Relaxed structures from a DFT study of a (110) superlattice of rutile TiO2 and HfO2; 2 and 2 cation planes in turn, stress-free

They can include metastable forms, forms that only their symmetry keeps from distorting, and reference structures, such as a clean host or a free molecule. Many lattices were held, and may come from another functional. Learned potentials proposed many of the starting structures, and made any amorphous part.

A crystal, started in the rutile structure (HfTiO4), loosely relaxed in PBEsol with the lattice free:
{"group": "P2", "cell": {"a": 6.796, "b": 3.102, "c": 13.227, "beta": 90.09}, "sites": [["Hf", "2e", 0.2498, 0.9685, 0.8703], ["Hf", "2e", 0.2502, 0.47, 0.1316], ["O", "2e", 0.0531, 0.4685, 0.8685], ["O", "2e", 0.0641, 0.48, 0.3806], ["O", "2e", 0.2482, 0.9695, 0.0283], ["O", "2e", 0.2514, 0.9696, 0.2344], ["O", "2e", 0.2552, 0.9671, 0.5259], ["O", "2e", 0.2573, 0.9662, 0.7118], ["O", "2e", 0.4461, 0.4518, 0.3801], ["O", "2e", 0.4469, 0.4685, 0.8712], ["Ti", "2e", 0.2245, 0.0106, 0.3815], ["Ti", "2e", 0.2894, 0.4623, 0.6201]]}

A crystal, started in the rutile structure (HfTiO4), loosely relaxed in PBEsol with the lattice free:
{"group": "P2_1/c", "cell": {"a": 13.265, "b": 6.729, "c": 6.248, "beta": 90.03}, "sites": [["Hf", "4e", 0.368, 0.2497, 0.7492], ["Hf", "4e", 0.372, 0.7425, 0.0003], ["O", "4e", 0.0252, 0.7418, 0.0012], ["O", "4e", 0.12, 0.0423, 0.7698], ["O", "4e", 0.1207, 0.0586, 0.2442], ["O", "4e", 0.2136, 0.7416, 0.001], ["O", "4e", 0.2662, 0.244, 0.4997], ["O", "4e", 0.3705, 0.5538, 0.7437], ["O", "4e", 0.3714, 0.554, 0.2568], ["O", "4e", 0.4708, 0.2435, 0.4996], ["Ti", "4e", 0.1194, 0.7285, 0.7825], ["Ti", "4e", 0.1204, 0.2265, 0.9679]]}

A crystal, started in the rutile structure (HfTiO4), relaxed in r2SCAN+rVV10 with the lattice free:
{"group": "P-1", "cell": {"a": 3.111, "b": 6.767, "c": 13.213, "alpha": 90.08, "beta": 90.01, "gamma": 90.49}, "sites": [["Hf", "2i", 0.002, 0.7503, 0.6316], ["Hf", "2i", 0.499, 0.2503, 0.6295], ["O", "2i", 0.0018, 0.4469, 0.631], ["O", "2i", 0.0037, 0.9467, 0.3711], ["O", "2i", 0.0103, 0.5614, 0.8803], ["O", "2i", 0.0175, 0.053, 0.1199], ["O", "2i", 0.4958, 0.2439, 0.7879], ["O", "2i", 0.496, 0.2462, 0.9742], ["O", "2i", 0.4984, 0.2491, 0.2657], ["O", "2i", 0.4986, 0.2515, 0.4716], ["Ti", "2i", 0.0088, 0.7859, 0.12], ["Ti", "2i", 0.4515, 0.2753, 0.1188]]}

A crystal, started in the rutile structure (HfTiO4), relaxed in LDA with the lattice free:
{"group": "P-1", "cell": {"a": 3.084, "b": 6.722, "c": 13.124, "alpha": 90.08, "beta": 90.01, "gamma": 90.56}, "sites": [["Hf", "2i", 0.002, 0.7502, 0.6318], ["Hf", "2i", 0.4991, 0.2502, 0.6297], ["O", "2i", 0.0024, 0.447, 0.6314], ["O", "2i", 0.0042, 0.947, 0.371], ["O", "2i", 0.0129, 0.56, 0.8805], ["O", "2i", 0.0182, 0.0536, 0.1195], ["O", "2i", 0.4965, 0.2435, 0.7882], ["O", "2i", 0.497, 0.2463, 0.9741], ["O", "2i", 0.4986, 0.249, 0.2651], ["O", "2i", 0.4987, 0.2517, 0.4717], ["Ti", "2i", 0.0059, 0.7848, 0.1198], ["Ti", "2i", 0.4479, 0.2752, 0.1185]]}

A crystal, started in the rutile structure (HfTiO4), loosely relaxed in PBEsol with the lattice free:
{"group": "P-1", "cell": {"a": 3.106, "b": 6.792, "c": 13.225, "alpha": 90.07, "beta": 90.01, "gamma": 90.61}, "sites": [["Hf", "2i", 0.0011, 0.7497, 0.3704], ["Hf", "2i", 0.4977, 0.2497, 0.3684], ["O", "2i", 0.0017, 0.7488, 0.5284], ["O", "2i", 0.0018, 0.7509, 0.7344], ["O", "2i", 0.0046, 0.7536, 0.0259], ["O", "2i", 0.0051, 0.7557, 0.2119], ["O", "2i", 0.4772, 0.9481, 0.8802], ["O", "2i", 0.4869, 0.4365, 0.1196], ["O", "2i", 0.4954, 0.0533, 0.6292], ["O", "2i", 0.4977, 0.5531, 0.369], ["Ti", "2i", 0.0543, 0.7251, 0.8814], ["Ti", "2i", 0.4879, 0.2135, 0.88]]}

A crystal, started in the rutile structure (HfTiO4), loosely relaxed in PBEsol with the lattice free:
{"group": "Pc", "cell": {"a": 3.107, "b": 13.23, "c": 6.787, "beta": 90.68}, "sites": [["Hf", "2a", 0.4968, 0.1311, 0.5056], ["Hf", "2a", 0.995, 0.13, 0.0056], ["O", "2a", 0.4707, 0.3805, 0.7037], ["O", "2a", 0.491, 0.1297, 0.8087], ["O", "2a", 0.4988, 0.1306, 0.2023], ["O", "2a", 0.5076, 0.3799, 0.3179], ["O", "2a", 0.9923, 0.2883, 0.0006], ["O", "2a", 0.9933, 0.4742, 0.0008], ["O", "2a", 0.9962, 0.234, 0.5055], ["O", "2a", 0.9962, 0.0281, 0.5053], ["Ti", "2a", 0.0555, 0.3807, 0.4816], ["Ti", "2a", 0.4863, 0.3806, 0.9706]]}

A crystal, started in the rutile structure (HfTiO4), loosely relaxed in PBEsol with the lattice free:
{"group": "P2_1", "cell": {"a": 3.105, "b": 6.789, "c": 13.235, "beta": 90.01}, "sites": [["Hf", "2a", 0.0022, 0.9924, 0.6311], ["Hf", "2a", 0.4989, 0.4925, 0.63], ["O", "2a", 0.0011, 0.7957, 0.3693], ["O", "2a", 0.0011, 0.1894, 0.3705], ["O", "2a", 0.0151, 0.1799, 0.8798], ["O", "2a", 0.0216, 0.2957, 0.1194], ["O", "2a", 0.4946, 0.498, 0.974], ["O", "2a", 0.4951, 0.4987, 0.7882], ["O", "2a", 0.4983, 0.492, 0.2661], ["O", "2a", 0.4984, 0.4927, 0.4719], ["Ti", "2a", 0.0139, 0.0293, 0.1195], ["Ti", "2a", 0.4433, 0.5167, 0.1193]]}
